Relaxed surfaces of HgTe (P3221)

Miller indices refer to the conventional cell with roughly a = 4.7 Å, c = 10.4 Å. A slab's termination, or an adsorbate's site, needn't be the most stable one. Unless it was free, the lattice is the bulk crystal's, which may come from another functional.

A (10-10) slab (12 Hg and 12 Te atoms), relaxed in r2SCAN+rVV10:
24
Lattice="4.5579 0 0 0 10.2835 0 0 0 30.2898" pbc="T T F"
Te 3.45 1.895 7.051
Hg 1.495 0.339 8.076
Te 4.51 8.639 9.068
Hg 3.598 3.344 9.294
Hg 1.58 6.963 10.439
Te 1.198 1.718 11.148
Te 3.499 5.201 11.231
Hg 3.811 10.146 11.697
Hg 1.541 3.466 13.205
Te 2.162 8.539 13.16
Hg 3.821 6.855 14.507
Te 3.516 1.696 14.989
Te 1.237 5.159 15.301
Hg 1.542 0 15.783
Hg 3.82 3.39 17.085
Te 4.441 8.6 17.13
Hg 1.532 6.993 18.593
Te 1.22 1.655 19.059
Te 3.477 5.137 19.141
Hg 3.859 10.176 19.851
Hg 1.319 3.512 20.996
Te 2.231 8.501 21.222
Hg 3.774 6.517 22.214
Te 1.171 4.961 23.239

A (11-20) slab (15 Hg and 15 Te atoms), relaxed in r2SCAN+rVV10 with the first 12 atoms held:
30
Lattice="7.8945 0 0 0 10.2835 0 0 0 27.3317" pbc="T T F"
Te 0 1.714 11.688
Te 6.041 5.142 13.036
Te 1.853 8.57 13.036
Hg 6.563 0 13.337
Hg 1.332 3.428 13.337
Hg 3.947 6.856 13.365
Te 3.947 1.714 13.967
Te 2.094 5.142 15.315
Te 5.8 8.57 15.315
Hg 2.615 0 15.616
Hg 5.279 3.428 15.616
Hg 0 6.856 15.644
Te 0 1.714 7.089
Hg 6.837 0.103 8.915
Hg 1.058 3.325 8.915
Te 3.947 1.714 9.416
Te 2.059 5.154 10.606
Te 5.836 8.557 10.606
Hg 0 6.856 10.894
Hg 2.788 0.102 11.25
Hg 5.106 3.326 11.25
Te 0 1.714 16.363
Te 5.943 5.057 17.66
Te 1.952 8.654 17.66
Hg 1.1 3.622 17.943
Hg 6.795 10.089 17.943
Hg 3.947 6.856 17.956
Hg 0 6.856 19.763
Te 2.037 5.138 19.959
Te 5.858 8.574 19.959

A (10-12) slab (15 Hg and 15 Te atoms), relaxed in r2SCAN+rVV10:
30
Lattice="4.5579 0 0 0 12.9643 0 0 0 27.6366" pbc="T T F"
Te 1.099 2.816 6.486
Hg 3.8 4.559 7.424
Te 2.157 6.742 7.449
Hg 3.749 8.898 7.799
Te 1.102 10.809 7.936
Hg 0.049 0.963 8.086
Te 3.359 0.282 10.374
Hg 1.446 6.488 10.461
Te 4.349 4.327 10.635
Hg 1.395 10.748 10.653
Hg 1.536 2.255 10.78
Te 3.37 8.319 11.111
Te 1.126 10.927 13.37
Te 2.061 1.99 13.818
Hg 3.732 4.165 13.785
Hg 3.762 8.472 13.818
Hg 3.732 12.78 13.852
Te 1.126 6.018 14.267
Te 3.37 8.626 16.525
Hg 1.536 1.726 16.856
Hg 1.395 6.197 16.983
Te 4.349 12.618 17.001
Hg 1.446 10.457 17.175
Te 3.359 3.698 17.263
Hg 0.049 3.018 19.551
Te 1.102 6.136 19.7
Hg 3.749 8.047 19.838
Te 2.157 10.203 20.188
Hg 3.8 12.386 20.212
Te 1.099 1.164 21.151

A (11-22) slab (15 Hg and 15 Te atoms), relaxed in r2SCAN+rVV10 with the first 12 atoms held:
30
Lattice="7.8945 0 0 0 11.2483 0 0 0 24.5208" pbc="T T F"
Hg 3.947 4.721 10.747
Te 1.853 6.421 11.14
Te 0 10.101 11.297
Hg 5.279 0.675 11.416
Te 2.094 2.364 11.835
Hg 6.563 7.866 12.11
Hg 0 3.798 12.83
Te 5.8 5.498 13.224
Te 3.947 9.178 13.38
Hg 1.332 11 13.499
Te 6.041 1.441 13.918
Hg 2.615 6.943 14.194
Te 0.035 11.16 6.33
Te 1.537 3.907 7.164
Hg 6.955 1.911 7.776
Hg 6.775 9.341 7.841
Hg 0.097 5.581 8.751
Hg 2.213 2.104 9.063
Te 5.799 7.21 9.085
Te 3.962 11.019 9.157
Te 6.165 3.26 9.987
Hg 2.695 8.892 10.32
Hg 6.173 9.929 14.91
Hg 3.899 2.734 15.166
Te 1.92 4.645 15.401
Te 2.027 0.527 16.038
Te 0.102 8.34 16.098
Hg 6.708 5.961 16.171
Hg 0.017 2.244 16.546
Te 5.815 3.682 17.396
